Relaxed structures: Fdd2 Au2O3(110) on Fd-3m Ge(110)

2 cells of Au2O3(110) on 3 of Ge(110), with [001] along [1-10]; the film is strained by +4.0% and +2.1% in the plane and −2.2% along its normal. The learned potential PET-MAD placed the film on the substrate, for up to three pairs of terminations. DFT then relaxed up to 6 Å on each side of the interface, with the rest of the substrate held and the rest of the film rigid, and the same atoms of each slab alone.

The interface (48 Au, 66 Ge, 6 H and 72 O atoms), relaxed in r2SCAN+rVV10:
192
Lattice="4.0008 0 0 0 16.974 0 0 0 60.48" pbc="T T F"
H 0.011 1.942 7.214
H 2.002 5.136 7.21
H 0.011 7.6 7.214
H 2.002 10.793 7.21
H 0.011 13.258 7.214
H 2.002 16.451 7.21
Ge 0.004 2.852 8.456
Ge 2.004 4.229 8.456
Ge 0.004 8.509 8.456
Ge 2.004 9.887 8.456
Ge 0.004 14.168 8.456
Ge 2.004 15.545 8.456
Ge 2.004 0.001 10.427
Ge 0.004 1.418 10.427
Ge 2.004 5.659 10.427
Ge 0.004 7.076 10.427
Ge 2.004 11.317 10.427
Ge 0.004 12.734 10.427
Ge 0.002 2.829 12.43
Ge 2.003 4.246 12.429
Ge 0.002 8.487 12.43
Ge 2.003 9.904 12.429
Ge 0.002 14.145 12.43
Ge 2.003 15.562 12.429
Ge 2 0 14.43
Ge 0 1.415 14.43
Ge 2 5.658 14.43
Ge 0 7.072 14.43
Ge 2 11.316 14.43
Ge 0 12.73 14.43
Ge 0 2.829 16.43
Ge 2 4.244 16.43
Ge 0 8.487 16.43
Ge 2 9.902 16.43
Ge 0 14.145 16.43
Ge 2 15.559 16.43
Ge 2 0 18.431
Ge 0 1.415 18.431
Ge 2 5.658 18.431
Ge 0 7.072 18.431
Ge 2 11.316 18.431
Ge 0 12.73 18.431
Ge 0 2.829 20.431
Ge 2 4.244 20.431
Ge 0 8.487 20.431
Ge 2 9.902 20.431
Ge 0 14.145 20.431
Ge 2 15.559 20.431
Ge 2 0 22.432
Ge 0 1.415 22.432
Ge 2 5.658 22.432
Ge 0 7.072 22.432
Ge 2 11.316 22.432
Ge 0 12.73 22.432
Ge 0.04 2.864 24.4
Ge 2.045 4.255 24.405
Ge 3.966 8.581 24.352
Ge 1.95 9.968 24.472
Ge 3.959 14.073 24.481
Ge 1.982 15.532 24.518
Ge 2.096 5.798 26.255
Ge 0.109 7.211 26.331
Ge 3.715 12.433 26.334
Ge 0.195 1.516 26.426
Ge 2.162 0.08 26.528
Ge 1.731 10.989 26.754
Ge 3.759 14.024 28.164
Ge 2.609 4.78 28.377
Ge 0.072 2.808 28.485
Ge 1.213 15.989 28.609
Ge 3.808 7.855 28.753
O 3.379 6.202 29.238
O 2.335 14.613 29.17
Ge 2.136 9.757 29.37
O 1.256 8.064 29.845
Au 1.086 4.279 30.07
Au 0.977 13.333 30.088
O 0.891 16.617 30.266
Au 3.896 1.485 30.622
O 3.696 12.056 30.939
O 3.253 3.365 30.99
Au 1.085 10.556 31.463
O 1.603 5.369 31.829
Au 2.054 7.321 31.844
O 1.738 13.957 31.994
Au 2.079 15.938 32
O 2.481 9.261 32.22
O 2.431 0.877 32.271
Au 2.867 4.059 32.79
Au 3.032 12.662 32.792
O 0.08 2.69 33.491
O 3.104 6.977 33.456
O 0.135 11.128 33.45
O 3.19 15.525 33.542
Au 2.845 1.344 34.179
Au 2.855 9.793 34.175
O 2.414 4.596 34.68
O 2.433 13.072 34.676
O 1.401 0.043 34.927
Au 1.846 6.521 34.876
O 1.385 8.531 34.914
Au 1.88 15.021 34.907
O 3.414 2.006 35.996
Au 3.886 4.009 36.02
O 3.414 10.493 35.996
Au 3.886 12.496 36.02
O 0.407 5.949 36.237
O 0.407 14.436 36.237
Au 0.849 0.694 36.743
Au 0.849 9.181 36.743
O 2.078 7.812 37.445
O 2.078 16.299 37.445
O 1.156 3.57 37.451
O 1.156 12.057 37.451
Au 0.85 6.446 38.155
Au 0.85 14.934 38.155
O 0.408 1.19 38.662
O 0.408 9.677 38.662
Au 3.889 3.13 38.885
O 3.416 5.136 38.903
Au 3.889 11.617 38.885
O 3.416 13.623 38.903
Au 1.886 0.598 40.006
O 1.413 7.083 39.981
Au 1.886 9.085 40.006
O 1.413 15.57 39.981
O 2.408 2.538 40.222
O 2.408 11.025 40.222
Au 2.85 5.771 40.728
Au 2.85 14.258 40.728
O 3.156 0.159 41.437
O 0.077 4.402 41.431
O 3.156 8.646 41.437
O 0.077 12.889 41.431
Au 2.851 3.036 42.14
Au 2.851 11.523 42.14
O 2.409 6.266 42.647
O 2.409 14.753 42.647
O 1.415 1.725 42.888
Au 1.888 8.207 42.87
O 1.415 10.212 42.888
Au 1.888 16.694 42.87
O 3.414 3.672 43.967
Au 3.886 5.675 43.991
O 3.414 12.159 43.967
Au 3.886 14.162 43.991
O 0.407 7.615 44.208
O 0.407 16.102 44.208
Au 0.849 2.361 44.714
Au 0.849 10.848 44.714
O 2.078 0.992 45.416
O 1.156 5.236 45.422
O 2.078 9.479 45.416
O 1.156 13.723 45.422
Au 0.85 8.113 46.126
Au 0.85 16.6 46.126
O 0.408 2.856 46.633
O 0.408 11.343 46.633
Au 3.889 4.797 46.856
O 3.416 6.802 46.874
Au 3.889 13.284 46.856
O 3.416 15.289 46.874
O 1.413 0.262 47.953
Au 1.886 2.264 47.977
O 1.413 8.749 47.953
Au 1.886 10.751 47.977
O 2.407 4.207 48.167
O 2.407 12.694 48.167
Au 2.845 7.457 48.712
Au 2.845 15.944 48.712
O 3.122 1.867 49.445
O 0.059 6.072 49.421
O 3.122 10.354 49.445
O 0.059 14.559 49.421
Au 2.84 4.657 50.058
Au 2.84 13.144 50.058
O 2.322 7.979 50.611
O 2.322 16.466 50.611
Au 1.794 1.407 50.864
Au 1.794 9.894 50.864
O 1.442 3.433 50.974
O 1.442 11.92 50.974
O 3.19 5.312 51.985
Au 3.75 7.476 51.994
O 3.19 13.799 51.985
Au 3.75 15.963 51.994
O 0.389 0.839 52.168
O 0.389 9.326 52.168
Au 1.194 4.966 52.381
Au 1.194 13.453 52.381
O 1.044 6.717 53.26
O 1.044 15.204 53.26

The strained slab of Fdd2 Au2O3(110) alone (48 Au and 72 O atoms), relaxed in r2SCAN+rVV10:
120
Lattice="4.0008 0 0 0 16.974 0 0 0 38.4" pbc="T T F"
O 3.051 5.398 7.362
O 3.057 13.883 7.36
Au 0.997 5.232 7.734
Au 1.003 13.718 7.731
O 0.655 8.035 8.534
O 0.655 16.523 8.533
O 3.207 3.187 8.813
O 3.208 11.674 8.814
Au 3.832 1.297 8.902
Au 3.832 9.783 8.902
O 1.544 5.45 9.729
O 1.545 13.937 9.726
Au 1.931 7.415 9.921
Au 1.931 15.902 9.92
O 2.264 0.879 10.194
O 2.265 9.367 10.194
Au 2.839 4.057 10.538
Au 2.839 12.545 10.538
O 0.028 2.708 11.321
O 0.027 11.195 11.32
O 3.198 6.981 11.371
O 3.198 15.469 11.371
Au 2.816 1.371 12.07
Au 2.816 9.858 12.07
O 2.457 4.605 12.499
O 2.457 13.092 12.499
O 1.414 0.051 12.806
Au 1.909 6.522 12.768
O 1.414 8.538 12.806
Au 1.909 15.008 12.768
O 3.418 2.021 13.86
Au 3.891 4.024 13.884
O 3.418 10.508 13.86
Au 3.891 12.511 13.884
O 0.412 5.964 14.101
O 0.412 14.451 14.101
Au 0.854 0.71 14.607
Au 0.854 9.197 14.607
O 1.16 3.585 15.316
O 2.082 7.827 15.31
O 1.16 12.072 15.316
O 2.082 16.314 15.31
Au 0.855 6.462 16.019
Au 0.855 14.949 16.019
O 0.413 1.205 16.526
O 0.413 9.692 16.526
Au 3.893 3.146 16.749
Au 3.893 11.633 16.749
O 3.42 5.151 16.767
O 3.42 13.638 16.767
O 1.418 7.098 17.846
O 1.418 15.585 17.846
Au 1.891 0.613 17.87
Au 1.891 9.1 17.87
O 2.412 2.553 18.087
O 2.412 11.04 18.087
Au 2.854 5.786 18.593
Au 2.854 14.273 18.593
O 3.16 0.174 19.301
O 0.082 4.417 19.295
O 3.16 8.661 19.301
O 0.082 12.904 19.295
Au 2.855 3.051 20.005
Au 2.855 11.538 20.005
O 2.413 6.281 20.512
O 2.413 14.768 20.512
Au 1.893 8.222 20.735
Au 1.893 16.709 20.735
O 1.42 1.74 20.753
O 1.42 10.227 20.753
O 3.418 3.688 21.831
O 3.418 12.175 21.831
Au 3.891 5.69 21.856
Au 3.891 14.177 21.856
O 0.412 7.63 22.072
O 0.412 16.117 22.072
Au 0.854 2.376 22.579
Au 0.854 10.863 22.579
O 2.082 1.007 23.281
O 1.16 5.251 23.287
O 2.082 9.494 23.281
O 1.16 13.738 23.287
Au 0.855 8.128 23.99
Au 0.855 16.615 23.99
O 0.413 2.871 24.497
O 0.413 11.358 24.497
Au 3.893 4.812 24.72
O 3.42 6.817 24.738
Au 3.893 13.299 24.72
O 3.42 15.304 24.738
O 1.418 0.277 25.817
Au 1.891 2.279 25.841
O 1.418 8.764 25.817
Au 1.891 10.766 25.841
O 2.411 4.222 26.032
O 2.411 12.709 26.032
Au 2.85 7.473 26.577
Au 2.85 15.96 26.577
O 3.126 1.882 27.31
O 0.063 6.087 27.286
O 3.126 10.369 27.31
O 0.063 14.574 27.286
Au 2.844 4.672 27.923
Au 2.844 13.159 27.923
O 2.326 7.994 28.476
O 2.326 16.481 28.476
Au 1.799 1.422 28.729
Au 1.799 9.909 28.729
O 1.446 3.448 28.839
O 1.446 11.935 28.839
O 3.195 5.327 29.85
O 3.195 13.814 29.85
Au 3.754 7.491 29.859
Au 3.754 15.978 29.859
O 0.394 0.854 30.032
O 0.394 9.341 30.032
Au 1.198 4.981 30.246
Au 1.198 13.468 30.246
O 1.048 6.732 31.125
O 1.048 15.219 31.125
